Relaxed structures from a DFT study of these cases:
- Mg on In's site with added H near the interface of amorphous Al2O3 on amorphous In3GaZn2O8
- Mg on In's site near the interface of amorphous Al2O3 on amorphous In3GaZn2O8

They can include metastable forms and reference structures, such as a clean host or a free molecule. Learned potentials proposed many of the starting structures, and made any amorphous part.

A periodic cell (Al52Ga10HIn29MgO158Zn20, charge -1, net moment 1 μB), relaxed in r2SCAN:
271
Lattice="11 0 0 0 11 0 0 0 26.1985" pbc="T T T"
O 7.551 9.485 0.225
O 0.341 10.07 0.193
In 8.223 3.536 0.418
In 2.557 3.748 0.648
O 5.534 7.169 0.601
Zn 3.606 0.342 0.777
Zn 6.98 0.252 0.833
O 9.217 5.2 1.004
Ga 5.725 5.281 1.048
O 5.975 3.192 1.141
In 3.458 7.462 1.107
O 1.304 7.732 1.148
In 9.398 9.104 1.085
O 3.85 5.226 1.411
In 0.092 6.017 1.433
Zn 0.042 2.421 1.633
O 9.172 2.25 1.713
O 3.264 9.676 1.733
O 3.279 2.038 1.904
Zn 1.328 9.72 1.964
O 1.026 3.989 2.263
O 5.85 0.119 2.412
O 9.435 7.494 2.41
O 0.852 0.792 2.566
O 8.838 10.534 2.554
O 6.516 5.638 2.748
Zn 8.45 5.736 2.727
In 5.326 2.122 2.793
O 3.916 7.263 3.166
Zn 4.121 5.194 3.429
Ga 10.306 0.095 3.516
Ga 2.333 1.545 3.477
Zn 8.859 2.729 3.548
O 0.554 6.508 3.615
O 0.221 9.439 3.626
In 4.263 9.456 3.583
O 7.15 1.969 3.947
O 9.425 4.51 4.022
Ga 10.176 7.73 4.13
O 4.705 3.527 4.192
O 6.14 8.924 4.204
In 7.245 10.705 4.161
O 3.559 0.388 4.272
In 0.631 4.433 4.328
Zn 2.295 7.121 4.305
O 10.026 1.503 4.617
In 6.398 6.887 4.597
O 2.64 5.287 4.823
O 1.757 2.582 4.888
O 8.525 7.128 5.017
O 2.922 8.726 5.219
Zn 1.152 9.493 5.377
In 6.298 2.893 5.633
O 8.829 10.163 5.573
O 6.828 5.004 5.708
O 10.832 8.092 5.905
O 6.333 0.505 6.006
Zn 4.298 0.525 6.061
In 8.939 4.995 6.081
In 3.112 3.919 6.23
O 0.094 4.841 6.325
O 5.117 6.922 6.281
In 9.122 1.042 6.49
Zn 1.166 1.58 6.517
O 4.5 2.404 6.628
O 8.117 2.958 6.767
In 8.858 8.415 6.861
O 1.175 10.65 6.867
Zn 0.365 6.566 7.098
In 3.84 8.257 7.13
Zn 5.831 5.486 7.357
O 10.603 1.945 7.526
O 4.274 10.317 7.627
O 2.098 2.836 7.742
O 9.338 6.433 7.674
O 1.748 7.758 7.899
O 7.121 8.758 7.978
In 6.401 10.776 8.033
O 4.131 4.734 8.122
Ga 0.882 9.46 8.214
O 8.326 0.571 8.423
In 3.981 2.569 8.718
O 10.125 9.155 8.795
In 7.752 2.792 8.875
O 6.805 4.827 8.943
O 5.916 1.707 8.967
In 0.339 3.029 9.079
O 4.309 8.02 9.224
Zn 8.608 5.611 9.281
O 9.432 3.87 9.742
O 1.75 9.682 9.838
In 3.88 10.119 9.844
Zn 2.269 7.523 9.873
In 6.5 8.108 9.866
O 3.201 1.113 10.021
In 4.732 5.267 10.116
In 9.222 0.09 10.226
Ga 10.113 8.05 10.344
O 6.008 10.144 10.272
O 10.792 1.395 10.434
O 1.779 3.716 10.4
O 8.463 7.202 10.445
O 0.493 6.911 10.628
Zn 1.419 0.447 10.657
O 4.594 3.284 10.748
O 7.933 1.721 10.931
Zn 5.947 1.783 10.983
O 3.166 6.363 11.164
O 5.946 6.551 11.19
Ga 2.956 2.704 11.544
O 9.863 9.508 11.554
In 1.405 5.298 11.803
In 9.252 2.998 11.889
O 3.661 9.425 11.939
Zn 7.741 6.416 12.185
Mg 4.491 7.538 12.215
O 2.079 1.238 12.333
Zn 5.527 10.271 12.427
O 10.783 4.147 12.541
O 5.292 1.126 12.66
O 7.894 4.534 12.67
O 2.818 4.023 12.841
O 6.106 8.533 12.81
O 10.029 1.449 13.336
Ga 9.918 8.909 13.315
O 8.655 7.555 13.548
Ga 0.843 1.426 13.634
In 2.431 9.487 13.553
H 2.868 6.646 13.827
O 0.632 8.332 13.778
O 3.453 7.411 13.944
Al 7.254 4.095 14.234
O 1.065 5.662 14.162
Ga 5.947 1.707 14.265
O 5.543 3.614 14.255
Al 0.06 4.235 14.26
Zn 3.739 4.169 14.425
O 7.698 2.375 14.503
In 7.102 8.647 14.571
O 1.303 10.915 14.577
O 6.458 10.665 14.727
O 1.009 2.851 14.78
O 9.415 9.915 14.821
Al 0.711 7.095 15.055
In 9.172 1.075 15.241
O 9.653 4.431 15.323
O 7.251 5.534 15.371
O 3.092 9.345 15.611
O 4.031 5.746 15.88
O 10.162 7.247 15.907
Al 3.667 7.626 15.89
O 5.615 7.659 15.925
Al 8.93 5.939 15.967
O 5.286 1.525 16.062
Al 1.859 10.485 16.243
O 3.045 3.501 16.304
O 1.944 6.936 16.277
Al 9.737 8.973 16.324
Al 6.233 0.07 16.42
Al 5.741 5.829 16.393
Al 1.266 2.613 16.562
O 8.04 8.484 16.604
O 10.44 2.045 16.734
Al 2.401 5.199 16.689
O 7.936 0.355 16.876
O 2.107 1.102 16.866
O 0.303 9.694 16.916
Al 4.567 2.848 16.998
O 0.721 4.335 17.041
Al 9.805 3.659 17.237
O 5.713 4.186 17.266
O 5.503 9.814 17.402
Al 6.522 8.246 17.487
O 8.876 5.223 17.603
O 8.053 2.909 17.766
O 3.874 7.75 17.87
O 6.598 6.417 17.956
Al 7.266 4.458 18.111
O 2.608 10.224 18.186
Al 7.948 1.281 18.37
O 2.578 5.311 18.45
Al 4.105 9.395 18.373
O 4.189 2.046 18.499
Al 2.544 1.114 18.711
O 1.452 2.583 18.746
Al 0.836 9.63 18.653
Al 2.7 6.972 18.945
Al 1.101 4.393 19.039
O 6.469 0.639 19.142
O 10.222 3.532 19.105
O 1.326 8.022 19.165
O 6.815 8.555 19.245
O 10.143 9.127 19.257
O 9.333 0.933 19.405
O 0.053 5.793 19.425
O 0.808 0.234 19.51
Al 10.889 1.89 19.475
Al 7.2 6.822 19.689
O 7.478 4.757 19.866
Al 9.436 5.06 19.88
Al 10.65 7.466 19.897
Al 5.066 1.565 19.986
O 8.915 6.833 20.015
O 4.524 9.378 20.148
Al 6.372 10.012 20.285
Al 9.467 10.383 20.261
O 3.325 0.882 20.417
O 3.415 6.814 20.551
O 1.82 4.332 20.879
O 5.915 6.415 20.866
O 5.907 2.851 20.976
O 7.959 10.239 21.066
O 0.442 1.931 21.224
Al 6.124 4.657 21.31
Al 4.815 7.784 21.31
Al 0.957 0.222 21.43
O 5.558 0.384 21.373
O 2.054 9.833 21.527
Al 3.775 10.486 21.494
O 9.821 4.66 21.583
Al 2.921 5.514 21.625
O 0.122 7.463 21.613
O 10.413 10.435 21.72
O 6.158 8.807 21.966
Al 1.347 3.121 22.071
O 4.341 4.594 22.189
Al 6.501 1.69 22.317
Al 1.674 8.177 22.381
Al 0.078 5.78 22.49
O 3.604 8.308 22.583
O 8.161 2.312 22.686
Al 7.534 9.604 22.659
O 7.162 4.875 22.82
O 1.858 6.321 22.783
O 2.739 2.443 22.995
Al 8.811 4.136 22.953
O 0.597 4.061 23.316
O 3.96 10.937 23.292
O 1.004 0.444 23.409
Al 10.439 10.031 23.419
Al 4.123 3.424 23.506
O 8.961 8.93 23.462
O 6.986 0.101 23.551
O 5.565 2.408 23.682
O 9.767 5.907 23.724
Al 2.631 0.888 23.873
O 0.723 8.827 23.851
O 4.966 6.444 24.047
Al 6.515 5.773 24.226
Al 4.104 7.911 24.214
Al 8.562 1.57 24.271
Al 9.207 7.399 24.402
Al 5.385 10.808 24.356
O 9.822 0.351 24.556
O 9.321 3.382 24.592
O 7.51 7.134 24.825
O 5.343 9.103 24.817
Al 0.054 3.852 24.962
O 3.981 3.399 25.288
O 2.775 8.038 25.341
Al 0.517 0.611 25.367
O 2.334 0.629 25.549
O 7.447 1.798 25.645
Al 5.66 2.587 25.588
O 6.557 4.62 25.567
Al 0.981 8.41 25.619
O 5.165 0.774 25.826
O 10.225 7.776 25.781
Al 6.513 8.225 25.828
O 0.43 2.334 25.858
O 0.997 4.96 25.956

A periodic cell (Al52Ga10HIn29MgO158Zn20, charge -2), relaxed in r2SCAN:
271
Lattice="11 0 0 0 11 0 0 0 26.1985" pbc="T T T"
O 7.55 9.479 0.211
O 0.346 10.066 0.167
In 8.217 3.529 0.414
In 2.557 3.749 0.64
O 5.535 7.164 0.592
Zn 3.604 0.348 0.766
Zn 6.995 0.253 0.831
O 9.217 5.198 0.98
Ga 5.725 5.274 1.04
O 5.968 3.18 1.132
In 3.456 7.461 1.092
O 1.301 7.727 1.127
In 9.398 9.097 1.082
O 3.85 5.225 1.399
In 0.097 6.004 1.427
Zn 0.043 2.408 1.623
O 9.171 2.248 1.704
O 3.265 9.677 1.713
O 3.28 2.04 1.889
Zn 1.328 9.72 1.949
O 1.022 3.986 2.246
O 5.861 0.121 2.399
O 9.44 7.484 2.401
O 8.846 10.536 2.541
O 0.854 0.784 2.561
O 6.522 5.63 2.734
Zn 8.456 5.727 2.713
In 5.322 2.119 2.801
O 3.924 7.269 3.145
Zn 4.145 5.21 3.422
Ga 10.306 0.085 3.531
Ga 2.341 1.535 3.464
Zn 8.871 2.73 3.544
O 0.57 6.505 3.599
O 0.227 9.43 3.609
In 4.281 9.463 3.56
O 7.155 1.975 3.939
O 9.438 4.514 4.011
Ga 10.19 7.722 4.122
O 4.716 3.54 4.198
O 6.158 8.929 4.188
In 7.261 10.709 4.158
O 3.61 0.413 4.25
In 0.646 4.433 4.323
Zn 2.311 7.127 4.3
O 10.031 1.507 4.615
In 6.422 6.894 4.593
O 2.651 5.293 4.81
O 1.777 2.584 4.868
O 8.546 7.132 5.016
O 2.953 8.739 5.196
Zn 1.172 9.485 5.357
In 6.33 2.9 5.639
O 8.867 10.165 5.554
O 6.847 5.009 5.704
O 10.863 8.084 5.89
O 6.388 0.519 6.021
Zn 4.337 0.528 6.053
In 8.959 5.007 6.076
In 3.156 3.913 6.198
O 0.11 4.837 6.325
O 5.143 6.938 6.278
In 9.116 1.041 6.497
Zn 1.202 1.568 6.49
O 4.535 2.401 6.632
O 8.149 2.977 6.786
O 1.242 10.645 6.841
In 8.889 8.428 6.865
Zn 0.395 6.568 7.097
In 3.872 8.284 7.119
Zn 5.857 5.503 7.354
O 10.641 1.888 7.513
O 4.307 10.342 7.631
O 2.122 2.846 7.714
O 9.363 6.443 7.667
O 1.788 7.771 7.878
O 7.15 8.785 7.986
O 4.165 4.735 8.121
In 6.431 10.806 8.062
Ga 0.909 9.471 8.195
O 8.353 0.608 8.466
In 3.995 2.586 8.721
O 10.159 9.148 8.766
In 7.78 2.819 8.899
O 5.932 1.738 8.994
In 0.351 3.028 9.024
O 6.837 4.853 8.955
O 4.336 8.049 9.226
Zn 8.64 5.648 9.28
O 9.494 3.92 9.762
Zn 2.333 7.554 9.844
O 1.768 9.713 9.822
In 3.895 10.152 9.844
In 6.534 8.14 9.878
O 3.202 1.146 10.04
In 4.801 5.279 10.102
In 9.203 0.141 10.317
Ga 10.155 8.082 10.331
O 6.021 10.172 10.292
O 1.783 3.673 10.376
O 10.793 1.453 10.465
O 8.506 7.226 10.464
Zn 1.407 0.464 10.649
O 0.545 6.933 10.574
O 4.598 3.313 10.776
Zn 5.979 1.849 11.015
O 7.959 1.824 10.968
O 3.208 6.363 11.142
O 5.982 6.571 11.204
Ga 2.969 2.69 11.553
O 9.951 9.502 11.597
In 1.439 5.291 11.656
In 9.349 3.107 11.89
O 3.655 9.418 11.935
Zn 7.766 6.42 12.186
Mg 4.513 7.547 12.212
O 2.08 1.228 12.347
Zn 5.514 10.294 12.424
O 5.267 1.151 12.659
O 10.81 4.406 12.654
O 7.913 4.54 12.678
O 2.747 4.036 12.841
O 6.11 8.562 12.812
O 10.02 1.514 13.318
Ga 9.948 8.839 13.339
In 2.407 9.423 13.536
Ga 0.829 1.376 13.633
O 8.649 7.528 13.586
H 2.916 6.615 13.846
O 0.644 8.16 13.805
O 3.453 7.414 13.946
O 5.525 3.636 14.227
Al 7.248 4.097 14.231
Ga 5.922 1.725 14.265
Al 0.117 4.229 14.363
Zn 3.711 4.169 14.413
O 7.669 2.38 14.529
O 1.236 10.83 14.546
In 7.104 8.666 14.57
O 6.454 10.686 14.719
O 0.975 2.771 14.804
O 1.278 5.482 14.776
O 9.426 9.897 14.815
In 9.152 1.076 15.225
Al 0.74 7.094 15.222
O 9.636 4.415 15.331
O 7.232 5.519 15.384
O 3.125 9.379 15.584
O 3.987 5.768 15.855
Al 3.685 7.659 15.912
O 5.611 7.659 15.911
Al 8.911 5.916 15.979
O 10.142 7.235 15.969
O 5.255 1.538 16.057
Al 1.846 10.46 16.218
O 2.997 3.498 16.281
Al 9.71 8.976 16.343
Al 6.212 0.085 16.41
Al 5.7 5.823 16.382
Al 2.272 5.226 16.538
O 1.97 7.115 16.452
Al 1.238 2.579 16.592
O 8.014 8.503 16.609
O 2.094 1.069 16.849
O 10.4 2.003 16.751
O 7.918 0.351 16.867
O 0.294 9.68 16.911
Al 4.512 2.859 16.991
O 0.635 4.278 17.087
Al 9.78 3.63 17.253
O 5.671 4.186 17.26
O 5.492 9.828 17.392
Al 6.49 8.242 17.482
O 8.854 5.201 17.617
O 8.015 2.897 17.769
O 6.584 6.408 17.944
O 3.951 7.754 17.887
Al 7.231 4.451 18.101
O 2.599 10.201 18.184
O 2.532 5.297 18.345
Al 7.934 1.268 18.366
Al 4.108 9.403 18.379
O 4.164 2.033 18.49
Al 0.829 9.609 18.646
Al 2.527 1.087 18.703
O 1.429 2.549 18.725
Al 2.683 6.954 18.845
Al 1.093 4.38 18.995
O 6.455 0.629 19.142
O 10.183 3.499 19.123
O 1.318 8.007 19.168
O 6.795 8.549 19.239
O 10.128 9.108 19.239
O 9.316 0.908 19.402
O 0.037 5.771 19.416
O 0.794 0.211 19.507
Al 10.869 1.87 19.472
Al 7.185 6.813 19.674
O 7.45 4.749 19.858
Al 9.416 5.043 19.861
Al 10.64 7.446 19.881
Al 5.051 1.56 19.977
O 8.899 6.82 19.997
O 4.514 9.383 20.148
Al 6.361 10.005 20.284
Al 9.457 10.359 20.253
O 3.31 0.872 20.411
O 3.404 6.794 20.478
O 1.825 4.302 20.833
O 5.904 6.411 20.856
O 5.891 2.844 20.965
O 7.95 10.222 21.062
O 0.435 1.915 21.217
Al 6.109 4.652 21.296
Al 4.79 7.773 21.268
Al 0.949 0.206 21.427
O 5.545 0.381 21.368
O 2.049 9.82 21.521
Al 3.766 10.481 21.489
O 9.799 4.657 21.571
Al 2.91 5.506 21.564
O 0.093 7.458 21.602
O 10.405 10.418 21.711
Al 1.347 3.114 22.045
O 6.136 8.798 21.953
O 4.327 4.595 22.162
Al 6.487 1.684 22.309
Al 1.659 8.16 22.356
Al 0.058 5.771 22.469
O 3.591 8.268 22.558
O 8.149 2.302 22.671
O 1.843 6.301 22.73
Al 7.514 9.589 22.652
O 7.148 4.867 22.807
Al 8.795 4.125 22.938
O 2.738 2.441 22.977
O 0.588 4.051 23.29
O 3.949 10.921 23.285
O 1.005 0.435 23.397
Al 10.424 10.011 23.41
O 6.97 0.089 23.539
Al 4.115 3.434 23.492
O 8.945 8.916 23.451
O 5.556 2.412 23.668
O 9.761 5.898 23.717
O 0.713 8.81 23.832
Al 2.629 0.891 23.862
O 4.951 6.415 24.054
Al 6.507 5.76 24.219
Al 4.098 7.89 24.193
Al 8.562 1.569 24.259
Al 5.376 10.793 24.349
Al 9.199 7.388 24.395
O 9.815 0.341 24.534
O 9.313 3.374 24.571
O 7.501 7.124 24.811
O 5.339 9.085 24.796
Al 0.048 3.846 24.942
Al 0.514 0.606 25.347
O 3.975 3.4 25.273
O 2.769 8.03 25.318
O 2.33 0.643 25.537
O 7.445 1.79 25.632
Al 5.652 2.583 25.577
O 6.555 4.605 25.556
Al 0.976 8.403 25.604
O 5.157 0.77 25.806
O 0.408 2.325 25.839
O 10.218 7.777 25.767
Al 6.51 8.219 25.818
O 0.995 4.952 25.934

A periodic cell (Al52Ga10HIn29MgO158Zn20, charge +1, net moment 1 μB), relaxed in r2SCAN:
271
Lattice="11 0 0 0 11 0 0 0 26.1985" pbc="T T T"
O 0.36 10.121 0.2
In 8.304 3.502 0.318
O 7.528 9.455 0.258
In 2.542 3.77 0.618
O 5.575 7.119 0.621
Zn 6.891 0.208 0.834
Zn 3.556 0.379 0.766
O 9.239 5.187 1.005
Ga 5.742 5.232 1.064
In 3.495 7.459 1.101
In 9.393 9.146 1.114
O 5.959 3.181 1.166
O 1.344 7.767 1.176
O 3.859 5.219 1.429
In 0.098 6.065 1.415
Zn 0.049 2.471 1.579
O 9.182 2.258 1.708
O 3.283 9.71 1.734
O 3.301 2.067 1.916
Zn 1.343 9.742 1.952
O 1.037 4.01 2.273
O 9.434 7.508 2.434
O 5.856 0.112 2.479
O 0.866 0.833 2.557
O 8.853 10.55 2.595
Zn 8.456 5.731 2.698
In 5.328 2.134 2.826
O 6.522 5.627 2.793
O 3.967 7.296 3.164
Zn 4.141 5.214 3.417
Ga 10.339 0.141 3.503
Ga 2.346 1.565 3.459
Zn 8.878 2.763 3.52
O 0.585 6.546 3.625
O 0.246 9.477 3.633
In 4.314 9.505 3.553
O 7.169 2.002 3.954
O 9.443 4.536 4.032
Ga 10.2 7.758 4.129
In 7.285 10.722 4.176
O 3.593 0.435 4.285
O 4.718 3.555 4.251
In 0.655 4.471 4.318
Zn 2.337 7.158 4.277
O 6.152 8.956 4.285
O 10.039 1.534 4.621
In 6.425 6.909 4.596
O 2.668 5.324 4.83
O 1.79 2.603 4.878
O 8.549 7.156 5.048
O 2.974 8.76 5.21
Zn 1.197 9.513 5.364
O 8.862 10.186 5.598
In 6.37 2.913 5.655
O 6.864 5.028 5.753
O 10.87 8.127 5.905
O 6.408 0.552 6.027
Zn 4.359 0.552 6.058
In 3.207 3.878 6.125
In 8.984 5.049 6.073
O 0.128 4.865 6.329
O 5.155 6.936 6.303
In 9.15 1.067 6.486
Zn 1.225 1.593 6.485
O 4.581 2.419 6.668
O 8.186 2.998 6.806
In 8.905 8.444 6.861
O 1.264 10.677 6.855
Zn 0.433 6.601 7.065
In 3.91 8.322 7.11
Zn 5.858 5.502 7.373
O 10.676 1.922 7.511
O 4.336 10.362 7.629
O 2.16 2.871 7.696
O 9.405 6.475 7.675
O 1.822 7.808 7.868
O 7.179 8.787 7.985
In 6.463 10.816 8.042
O 4.207 4.76 8.181
Ga 0.969 9.51 8.219
O 8.394 0.603 8.437
In 4.022 2.622 8.741
O 10.213 9.219 8.804
In 7.812 2.815 8.905
O 5.971 1.758 8.974
In 0.411 3.047 9.027
O 6.867 4.877 8.975
O 4.374 8.097 9.237
Zn 8.691 5.65 9.263
O 9.528 3.91 9.722
Zn 2.384 7.544 9.8
O 1.848 9.722 9.848
In 6.571 8.189 9.882
In 3.98 10.172 9.883
O 3.278 1.149 10.052
In 9.3 0.132 10.238
In 4.889 5.247 10.164
O 6.097 10.229 10.236
Ga 10.203 8.093 10.327
O 10.87 1.444 10.424
O 1.878 3.672 10.353
O 8.547 7.252 10.417
O 0.593 6.944 10.549
Zn 1.493 0.487 10.664
O 4.678 3.283 10.804
O 8.015 1.761 10.919
Zn 6.02 1.678 10.976
O 3.257 6.371 11.108
O 6.031 6.634 11.209
Ga 3.041 2.709 11.592
In 1.496 5.29 11.632
O 9.95 9.539 11.556
In 9.375 3.064 11.852
O 3.744 9.522 12.033
Zn 7.863 6.379 12.109
Mg 4.495 7.557 12.195
O 2.112 1.268 12.363
O 10.875 4.349 12.541
O 7.948 4.52 12.554
O 5.287 1.211 12.702
O 2.82 4.082 12.846
O 6.07 8.571 12.811
Zn 5.425 10.335 12.876
O 10.014 1.479 13.269
Ga 9.93 8.918 13.319
O 8.646 7.584 13.465
Ga 0.824 1.393 13.626
In 2.374 9.422 13.562
H 2.868 6.643 13.837
O 0.611 8.183 13.753
O 3.426 7.43 13.915
Ga 5.885 2.047 14.216
O 5.65 3.887 14.196
Al 7.513 4.218 14.24
Al 0.055 4.254 14.279
Zn 3.787 4.331 14.409
O 7.683 2.427 14.488
O 1.209 10.843 14.541
In 7.114 8.49 14.608
O 6.353 10.484 14.645
O 1.209 5.492 14.74
O 0.886 2.799 14.784
O 9.402 9.912 14.814
O 9.444 4.532 14.974
In 9.125 1.087 15.196
Al 0.702 7.113 15.178
O 7.236 5.691 15.334
O 3.105 9.398 15.576
O 5.2 1.572 15.92
O 3.965 5.793 15.854
O 10.111 7.257 15.93
Al 3.653 7.678 15.939
O 5.576 7.675 15.928
Al 8.919 5.92 15.963
Al 1.819 10.472 16.234
Al 6.106 0.069 16.287
O 2.949 3.526 16.253
Al 5.702 5.832 16.363
O 1.933 7.127 16.401
Al 9.691 8.99 16.35
Al 2.212 5.239 16.522
Al 1.174 2.601 16.567
O 7.999 8.517 16.628
O 10.325 2.016 16.728
O 7.793 0.387 16.775
O 2.039 1.095 16.836
O 0.266 9.688 16.917
Al 4.467 2.867 16.953
O 0.527 4.271 17.082
O 5.675 4.174 17.198
O 5.451 9.854 17.377
Al 9.722 3.539 17.451
O 8.826 5.115 17.524
Al 6.465 8.263 17.499
O 7.972 2.854 17.86
O 6.575 6.399 17.945
O 3.913 7.771 17.884
Al 7.202 4.435 18.113
O 2.568 10.209 18.159
O 2.471 5.308 18.32
Al 7.878 1.191 18.351
O 4.157 2.006 18.438
Al 4.085 9.421 18.395
Al 2.495 1.089 18.692
O 1.376 2.545 18.732
Al 0.805 9.593 18.658
Al 2.677 6.948 18.865
Al 1.081 4.372 19.031
O 6.431 0.576 19.183
O 10.131 3.463 19.239
O 1.301 7.986 19.169
O 6.775 8.546 19.247
O 10.116 9.08 19.257
O 9.296 0.846 19.365
O 0.785 0.192 19.534
Al 10.849 1.828 19.53
O 10.997 5.728 19.478
Al 7.174 6.809 19.678
Al 5.026 1.535 19.948
O 7.448 4.745 19.868
Al 10.635 7.426 19.916
Al 9.389 5.031 20.001
O 8.884 6.808 20.03
O 4.499 9.377 20.163
Al 6.349 9.986 20.325
Al 9.44 10.324 20.275
O 3.32 0.855 20.381
O 3.413 6.77 20.474
O 1.847 4.276 20.823
O 5.857 2.844 20.93
O 5.901 6.405 20.869
O 7.942 10.195 21.102
O 0.427 1.896 21.254
Al 6.076 4.654 21.303
Al 4.781 7.763 21.276
O 5.525 0.373 21.413
Al 0.928 0.184 21.46
Al 3.756 10.478 21.509
Al 2.918 5.489 21.569
O 0.104 7.436 21.632
O 2.048 9.818 21.554
O 9.737 4.672 21.711
O 10.391 10.391 21.735
O 6.128 8.782 21.966
Al 1.377 3.092 22.051
O 4.329 4.579 22.179
Al 6.406 1.715 22.262
Al 1.67 8.144 22.387
Al 0.107 5.764 22.547
O 3.599 8.254 22.573
O 8.1 2.161 22.682
O 1.89 6.302 22.74
Al 7.534 9.505 22.675
O 7.131 4.788 22.813
Al 8.697 3.893 22.911
O 2.763 2.397 22.962
O 0.668 4.057 23.285
O 3.934 10.891 23.327
O 0.979 0.418 23.435
Al 10.444 9.98 23.438
Al 4.107 3.417 23.508
O 8.973 8.863 23.482
O 7.009 10.991 23.639
O 5.549 2.382 23.681
Al 2.612 0.876 23.883
O 0.732 8.793 23.872
O 10.079 5.951 23.965
O 4.993 6.395 24.08
Al 8.343 1.242 24.232
Al 6.541 5.715 24.235
Al 4.111 7.854 24.203
Al 5.358 10.745 24.384
Al 9.276 7.375 24.479
O 9.782 0.282 24.563
O 9.277 3.474 24.551
O 7.559 7.066 24.834
O 5.356 9.04 24.82
Al 10.984 4.039 24.896
O 3.981 3.397 25.289
O 2.797 8.031 25.349
Al 0.467 0.686 25.352
O 2.294 0.737 25.567
Al 5.655 2.59 25.604
O 6.566 4.555 25.573
Al 1.004 8.438 25.643
O 7.421 1.753 25.658
O 5.15 0.745 25.84
O 0.351 2.429 25.808
Al 6.539 8.165 25.823
O 10.236 7.833 25.877
O 1.026 5.014 25.967
